Relaxed point defects in Y2SnSb (R-3m)

Each is one defect in a periodic cell, named by the atoms that it adds and removes. Nearby atoms may have rearranged, and its site needn't be the most stable one. Unless it was free, the lattice is the bulk crystal's, which may come from another functional.

One Y vacancy (Sb12Sn12Y23), relaxed in r2SCAN:
47
Lattice="-8.533 2.4633 -7.6083 -2.1332 -8.6214 -7.6083 8.533 4.9265 30.4332" pbc="T T T"
Y -6.52 -6.135 -9.63
Y -8.573 -2.579 -9.63
Sn -4.38 -4.974 -7.611
Sn -6.498 -1.306 -7.611
Y -6.478 -3.74 -5.659
Sb -2.126 -6.199 -3.874
Sb -6.431 1.258 -3.874
Sb -4.309 -2.488 -3.828
Y -4.19 -4.987 -2
Y -2.177 -1.257 -1.966
Y -6.414 -1.135 -2
Sn -2.13 -3.741 0.014
Sn -6.293 -3.634 -0.01
Sn -4.304 0.026 0.014
Sn -0.06 -0.035 -0.004
Y -0.02 -2.464 1.985
Y -4.237 -2.446 1.997
Y -2.144 1.215 1.985
Sb 0.019 -4.912 3.85
Sb -2.095 -1.209 3.8
Sb -4.244 2.472 3.85
Y -2.09 -3.598 5.654
Y -4.161 -0.011 5.654
Sn 0.022 -1.777 7.404
Sn -1.528 0.907 7.404
Sn 1.552 0.896 7.419
Y -2.14 -1.235 9.732
Y 2.147 -1.241 9.734
Y -0.001 2.48 9.734
Sb 2.147 -3.719 11.47
Sb 0.008 0.005 11.536
Sb -2.148 3.719 11.47
Y 0.01 -2.492 13.318
Y -2.153 1.254 13.318
Y 2.181 1.259 13.323
Sn 2.227 -1.23 15.214
Sn 0.048 2.543 15.214
Y 0.003 0.002 17.115
Y 4.342 -0.008 17.145
Y 2.164 3.765 17.145
Sb 2.16 1.247 18.944
Sb 4.229 -2.439 19.043
Sb 0.002 4.882 19.043
Y 4.231 2.443 20.909
Sn 6.408 3.7 22.86
Y 6.374 1.215 24.762
Y 4.239 4.913 24.762

One Sn vacancy (Sb12Sn11Y24), relaxed in r2SCAN:
47
Lattice="-8.533 2.4633 -7.6083 -2.1332 -8.6214 -7.6083 8.533 4.9265 30.4332" pbc="T T T"
Y -6.389 -6.145 -9.569
Y -8.516 -2.461 -9.569
Sn -4.228 -4.992 -7.608
Sn -6.438 -1.166 -7.608
Y -6.414 -3.703 -5.702
Sb -2.126 -6.166 -3.843
Sb -4.333 -2.502 -3.826
Sb -6.403 1.242 -3.843
Y -2.278 -1.315 -2.03
Y -4.254 -4.953 -1.925
Y -6.417 -1.208 -1.925
Sn -2.077 -3.682 -0.009
Sn -4.227 0.042 -0.009
Y -4.229 -2.442 1.889
Y 0.003 -2.615 2.048
Y -2.263 1.31 2.048
Sb 0.006 -4.991 3.846
Sb -2.12 -1.224 3.759
Sb -4.319 2.5 3.846
Y 0.004 0.002 5.592
Y -2.124 -3.691 5.653
Y -4.259 0.007 5.653
Sn -4.24 -2.448 7.623
Sn -0.041 -2.392 7.608
Sn -2.092 1.161 7.608
Sn 2.107 1.217 7.594
Y -2.138 -1.234 9.625
Y 2.126 -1.238 9.564
Y -0.01 2.46 9.564
Sb 2.186 -3.732 11.37
Sb -2.139 3.759 11.37
Sb -0.014 -0.008 11.458
Y 0.13 -2.542 13.168
Y -2.136 1.383 13.168
Y 2.096 1.21 13.328
Sn 2.094 -1.274 15.226
Sn -0.056 2.45 15.226
Sn 4.266 2.463 15.217
Y 4.283 -0.024 17.141
Y 2.121 3.722 17.141
Y 0.145 0.083 17.246
Sb 2.2 1.27 19.042
Sb 4.27 -2.474 19.059
Sb -0.007 4.935 19.059
Y 4.281 2.471 20.918
Y 6.383 1.229 24.786
Y 4.256 4.913 24.786

One Sb vacancy (Sb11Sn12Y24), relaxed in r2SCAN:
47
Lattice="-8.533 2.4633 -7.6083 -2.1332 -8.6214 -7.6083 8.533 4.9265 30.4332" pbc="T T T"
Y -6.408 -6.182 -9.6
Y -8.558 -2.459 -9.6
Sn -4.459 -4.848 -7.545
Sn -6.428 -1.437 -7.545
Y -6.482 -3.742 -5.498
Sb -2.132 -6.161 -3.804
Sb -4.266 -2.463 -3.804
Sb -6.401 1.234 -3.804
Y -2.051 -1.184 -2.11
Y -4.233 -4.917 -1.948
Y -6.375 -1.207 -1.948
Sn -2.105 -3.489 -0.063
Sn -4.074 -0.078 -0.063
Sn -6.227 -3.595 0.058
Y 0.025 -2.468 1.992
Y -2.125 1.255 1.992
Y -4.215 -2.433 2.055
Sb -2.1 -1.213 3.846
Sb -0.075 -4.968 3.87
Sb -4.34 2.419 3.87
Y -2.168 -3.694 5.698
Y -4.283 -0.03 5.698
Y 0.018 0.011 5.671
Sn 0.017 -2.438 7.615
Sn -2.103 1.234 7.615
Sn 2.137 1.234 7.621
Y -2.315 -1.336 9.326
Y 2.332 -1.336 9.366
Y 0.009 2.688 9.366
Sb 2.092 -3.624 11.412
Sb -2.092 3.624 11.412
Y -0.009 -2.688 13.459
Y -2.332 1.336 13.459
Y 2.315 1.336 13.499
Sn 2.103 -1.234 15.21
Sn -0.017 2.438 15.21
Y 4.283 0.03 17.127
Y 2.168 3.694 17.127
Y -0.018 -0.011 17.154
Sb 4.34 -2.419 18.955
Sb 2.1 1.213 18.979
Sb 0.075 4.968 18.955
Y 4.215 2.433 20.77
Sn 6.227 3.595 22.766
Y 6.375 1.207 24.773
Y 4.233 4.917 24.773
Sn 8.53 4.925 30.42
